Relaxed surfaces of TiZr2N2 (Immm)

Miller indices refer to the conventional cell with roughly a = 3.1 Å, b = 9.2 Å, c = 4.6 Å. A slab's termination, or an adsorbate's site, needn't be the most stable one. Unless it was free, the lattice is the bulk crystal's, which may come from another functional.

A (001) slab (8 N, 4 Ti and 8 Zr atoms), relaxed in RPBE:
20
Lattice="3.1519 0 0 0 9.3213 0 0 0 22.0191" pbc="T T F"
N 1.576 1.495 7.451
N 1.576 7.827 7.451
Ti 0 0 7.639
Zr 0 2.982 7.591
Zr 0 6.339 7.591
N 0 3.174 9.823
Ti 1.576 4.661 9.796
N 0 6.147 9.823
Zr 1.576 1.592 9.875
Zr 1.576 7.729 9.875
Zr 0 3.068 12.144
Zr 0 6.253 12.144
Ti 0 0 12.223
N 1.576 1.486 12.196
N 1.576 7.835 12.196
Zr 1.576 1.679 14.429
Ti 1.576 4.661 14.38
Zr 1.576 7.643 14.429
N 0 3.166 14.569
N 0 6.155 14.569

A (001) slab with H added as an adsorbate (1 H, 16 N, 8 Ti and 16 Zr atoms), relaxed in RPBE with the first 20 atoms held:
41
Lattice="6.3039 0 0 0 9.3213 0 0 0 22.0191" pbc="T T F"
N 1.576 1.495 6.201
N 4.728 1.495 6.201
N 1.576 7.827 6.201
N 4.728 7.827 6.201
Zr 0 2.982 6.341
Zr 3.152 2.982 6.341
Zr 0 6.339 6.341
Zr 3.152 6.339 6.341
Ti 0 0 6.389
Ti 3.152 0 6.389
Ti 1.576 4.661 8.546
Ti 4.728 4.661 8.546
Zr 1.576 1.592 8.625
Zr 4.728 1.592 8.625
N 0 3.174 8.573
N 3.152 3.174 8.573
N 0 6.147 8.573
N 3.152 6.147 8.573
Zr 1.576 7.729 8.625
Zr 4.728 7.729 8.625
N 1.576 1.492 10.945
N 4.728 1.492 10.945
Zr 0 3.071 10.885
Zr 3.152 3.069 10.886
Zr 0 6.25 10.885
Zr 3.152 6.252 10.886
N 1.576 7.829 10.944
N 4.728 7.829 10.944
Ti 0 0 10.961
Ti 3.152 0 10.967
H 6.303 0 12.997
Ti 1.569 4.661 13.129
Ti 4.735 4.661 13.129
Zr 1.584 1.687 13.169
Zr 4.72 1.687 13.169
Zr 1.584 7.634 13.168
Zr 4.72 7.634 13.168
N 0 3.17 13.325
N 3.152 3.17 13.326
N 0 6.151 13.324
N 3.152 6.152 13.326

A (001) slab with H added as an adsorbate (1 H, 16 N, 8 Ti and 16 Zr atoms), relaxed in RPBE with the first 20 atoms held:
41
Lattice="6.3039 0 0 0 9.3213 0 0 0 22.0191" pbc="T T F"
N 1.576 1.495 6.201
N 4.728 1.495 6.201
N 1.576 7.827 6.201
N 4.728 7.827 6.201
Zr 0 2.982 6.341
Zr 3.152 2.982 6.341
Zr 0 6.339 6.341
Zr 3.152 6.339 6.341
Ti 0 0 6.389
Ti 3.152 0 6.389
Ti 1.576 4.661 8.546
Ti 4.728 4.661 8.546
Zr 1.576 1.592 8.625
Zr 4.728 1.592 8.625
N 0 3.174 8.573
N 3.152 3.174 8.573
N 0 6.147 8.573
N 3.152 6.147 8.573
Zr 1.576 7.729 8.625
Zr 4.728 7.729 8.625
N 4.728 1.485 10.936
Zr 0.002 3.067 10.884
Zr 3.15 3.067 10.884
Zr 0.002 6.253 10.885
Zr 3.15 6.253 10.885
N 4.728 7.835 10.937
N 1.576 1.496 10.96
N 1.576 7.824 10.959
Ti 0.003 9.32 10.984
Ti 3.149 9.32 10.984
Zr 4.728 1.707 13.14
Ti 1.576 4.659 13.117
Ti 4.728 4.659 13.115
Zr 4.728 7.61 13.141
Zr 1.576 1.629 13.206
Zr 1.576 7.689 13.206
N 0.01 3.162 13.31
N 3.142 3.162 13.31
N 0.01 6.156 13.31
N 3.142 6.156 13.31
H 1.576 9.319 14.485

A (001) slab with OH added as an adsorbate (1 H, 16 N, 1 O, 8 Ti and 16 Zr atoms), relaxed in RPBE with the first 20 atoms held:
42
Lattice="6.3039 0 0 0 9.3213 0 0 0 22.0191" pbc="T T F"
N 1.576 1.495 6.201
N 4.728 1.495 6.201
N 1.576 7.827 6.201
N 4.728 7.827 6.201
Zr 0 2.982 6.341
Zr 3.152 2.982 6.341
Zr 0 6.339 6.341
Zr 3.152 6.339 6.341
Ti 0 0 6.389
Ti 3.152 0 6.389
Ti 1.576 4.661 8.546
Ti 4.728 4.661 8.546
Zr 1.576 1.592 8.625
Zr 4.728 1.592 8.625
N 0 3.174 8.573
N 3.152 3.174 8.573
N 0 6.147 8.573
N 3.152 6.147 8.573
Zr 1.576 7.729 8.625
Zr 4.728 7.729 8.625
N 4.728 1.482 10.927
Zr 0.005 3.063 10.881
Zr 3.145 3.063 10.885
Zr 0.005 6.258 10.881
Zr 3.145 6.258 10.885
N 4.728 7.839 10.927
Ti 0.012 0 10.995
Ti 3.139 0 11.004
N 1.574 1.494 10.963
N 1.574 7.827 10.964
Zr 4.726 1.718 13.123
Ti 1.577 4.661 13.11
Ti 4.724 4.661 13.104
Zr 4.726 7.603 13.123
Zr 1.572 1.625 13.241
Zr 1.572 7.696 13.241
N 0.014 3.165 13.304
N 3.131 3.165 13.305
N 0.014 6.156 13.304
N 3.131 6.156 13.305
O 1.613 0 14.779
H 0.788 -0.001 15.3

A (001) slab with OH added as an adsorbate (1 H, 16 N, 1 O, 8 Ti and 16 Zr atoms), relaxed in RPBE with the first 20 atoms held:
42
Lattice="6.3039 0 0 0 9.3213 0 0 0 22.0191" pbc="T T F"
N 1.576 1.495 6.201
N 4.728 1.495 6.201
N 1.576 7.827 6.201
N 4.728 7.827 6.201
Zr 0 2.982 6.341
Zr 3.152 2.982 6.341
Zr 0 6.339 6.341
Zr 3.152 6.339 6.341
Ti 0 0 6.389
Ti 3.152 0 6.389
Ti 1.576 4.661 8.546
Ti 4.728 4.661 8.546
Zr 1.576 1.592 8.625
Zr 4.728 1.592 8.625
N 0 3.174 8.573
N 3.152 3.174 8.573
N 0 6.147 8.573
N 3.152 6.147 8.573
Zr 1.576 7.729 8.625
Zr 4.728 7.729 8.625
Ti 0 0 10.942
Zr 0 3.062 10.891
Zr 3.152 3.056 10.889
Zr 0 6.26 10.892
Zr 3.152 6.265 10.89
Ti 3.152 0 10.984
N 1.573 1.488 10.954
N 4.731 1.488 10.954
N 1.573 7.833 10.954
N 4.731 7.833 10.954
Ti 1.569 4.661 13.12
Ti 4.736 4.661 13.12
Zr 1.559 1.656 13.194
Zr 4.745 1.656 13.194
Zr 1.559 7.666 13.194
Zr 4.745 7.665 13.194
N 3.152 3.147 13.291
N 0 3.176 13.315
N 0 6.146 13.316
N 3.152 6.175 13.291
O 0.002 0.001 14.335
H 0.003 0.002 15.311

A (130) slab (8 N, 4 Ti and 8 Zr atoms), relaxed in RPBE:
20
Lattice="4.6794 0 0 -2.3397 6.6389 0 0 0 21.7376" pbc="T T F"
N 0 4.318 7.383
N 0 0.053 7.467
Zr 0 6.55 7.542
Zr 2.34 4.5 7.594
Ti 0 2.138 7.761
N 0 2.14 9.722
Zr 0 4.448 9.712
Zr 2.34 2.231 9.805
N 2.34 4.452 9.776
Ti 2.34 6.585 9.811
Zr 0 2.163 11.933
Ti 2.34 4.448 11.927
N 2.34 2.254 12.016
Zr 0 6.585 12.026
N 2.34 6.581 11.961
Ti 2.34 2.256 13.977
Zr 2.34 6.533 14.144
Zr 0 4.483 14.196
N 2.34 4.341 14.271
N 2.34 0.077 14.355

A (130) slab with H added as an adsorbate (1 H, 16 N, 8 Ti and 16 Zr atoms), relaxed in RPBE with the first 20 atoms held:
41
Lattice="2.3397 6.6389 0 -9.3588 0 0 0 0 21.7376" pbc="T T F"
N -4.679 4.318 6.133
N 0 4.318 6.133
N -4.679 0.053 6.217
N 0 0.053 6.217
Zr -7.019 4.5 6.344
Zr -2.34 4.5 6.344
Zr -4.679 6.55 6.292
Zr 0 6.55 6.292
Ti -4.679 2.138 6.511
Ti 0 2.138 6.511
N -4.679 2.14 8.472
N 0 2.14 8.472
Zr -4.679 4.448 8.462
Zr 0 4.448 8.462
N -7.019 4.452 8.526
N -2.34 4.452 8.526
Zr -7.019 2.231 8.555
Zr -2.34 2.231 8.555
Ti -7.019 6.585 8.561
Ti -2.34 6.585 8.561
Zr -4.683 2.174 10.683
Zr 0.003 2.165 10.686
Ti -7.021 4.446 10.674
Ti -2.339 4.444 10.672
N -7.021 6.583 10.713
N -2.34 6.58 10.709
N -7.018 2.25 10.762
N -2.339 2.253 10.763
Zr -4.685 6.581 10.776
Zr 0.002 6.587 10.776
Ti -7.011 2.261 12.722
Ti -2.328 2.265 12.719
H -4.851 2.201 12.855
Zr -4.69 4.485 12.932
Zr 0.007 4.486 12.947
Zr -7.015 6.54 12.9
Zr -2.349 6.521 12.89
N -2.332 4.336 13.027
N -7.026 4.351 13.032
N -7.017 0.086 13.106
N -2.342 0.083 13.105

A (130) slab with OH added as an adsorbate (1 H, 16 N, 1 O, 8 Ti and 16 Zr atoms), relaxed in RPBE with the first 20 atoms held:
42
Lattice="2.3397 6.6389 0 -9.3588 0 0 0 0 21.7376" pbc="T T F"
N -4.679 4.318 6.133
N 0 4.318 6.133
N -4.679 0.053 6.217
N 0 0.053 6.217
Zr -7.019 4.5 6.344
Zr -2.34 4.5 6.344
Zr -4.679 6.55 6.292
Zr 0 6.55 6.292
Ti -4.679 2.138 6.511
Ti 0 2.138 6.511
N -4.679 2.14 8.472
N 0 2.14 8.472
Zr -4.679 4.448 8.462
Zr 0 4.448 8.462
N -7.019 4.452 8.526
N -2.34 4.452 8.526
Zr -7.019 2.231 8.555
Zr -2.34 2.231 8.555
Ti -7.019 6.585 8.561
Ti -2.34 6.585 8.561
Zr -4.671 2.15 10.679
Zr -0.016 2.151 10.669
Ti -2.324 4.434 10.689
Ti -7.036 4.45 10.685
N -7.026 6.57 10.736
N -2.335 6.571 10.717
N -7.021 2.261 10.761
N -2.344 2.252 10.781
Zr -4.684 6.584 10.784
Zr -0.005 6.6 10.8
Ti -7 2.253 12.707
Ti -2.235 2.268 12.784
Zr -4.676 4.498 12.936
Zr -2.317 6.533 12.895
Zr 2.297 6.55 12.932
N -7.022 4.337 13.017
N -2.382 4.367 12.998
N -7.024 0.092 13.11
Zr -0.046 4.378 13.058
N -0.013 6.623 13.111
O -0.549 2.336 14.2
H -0.849 2.378 15.131

A (130) slab with OH added as an adsorbate (1 H, 16 N, 1 O, 8 Ti and 16 Zr atoms), relaxed in RPBE with the first 20 atoms held:
42
Lattice="2.3397 6.6389 0 -9.3588 0 0 0 0 21.7376" pbc="T T F"
N -4.679 4.318 6.133
N 0 4.318 6.133
N -4.679 0.053 6.217
N 0 0.053 6.217
Zr -7.019 4.5 6.344
Zr -2.34 4.5 6.344
Zr -4.679 6.55 6.292
Zr 0 6.55 6.292
Ti -4.679 2.138 6.511
Ti 0 2.138 6.511
N -4.679 2.14 8.472
N 0 2.14 8.472
Zr -4.679 4.448 8.462
Zr 0 4.448 8.462
N -7.019 4.452 8.526
N -2.34 4.452 8.526
Zr -7.019 2.231 8.555
Zr -2.34 2.231 8.555
Ti -7.019 6.585 8.561
Ti -2.34 6.585 8.561
Zr -4.685 2.15 10.68
Zr 0.002 2.16 10.679
Ti -6.998 4.432 10.688
Ti -2.36 4.442 10.675
N -7.004 6.564 10.719
N -2.357 6.562 10.725
N -7.007 2.258 10.775
N -2.355 2.26 10.771
Zr -4.684 6.618 10.785
Zr 0.002 6.579 10.767
Ti -2.329 2.243 12.721
Ti -7.033 2.251 12.733
Zr 0.004 4.464 12.91
Zr -7.034 6.522 12.885
Zr -2.328 6.514 12.881
N -7.034 4.332 12.99
N -2.339 4.329 12.967
N -7.021 0.058 13.087
N -2.342 0.069 13.1
Zr -4.687 4.451 13.328
O -4.699 3.992 15.259
H -5.144 3.685 16.057
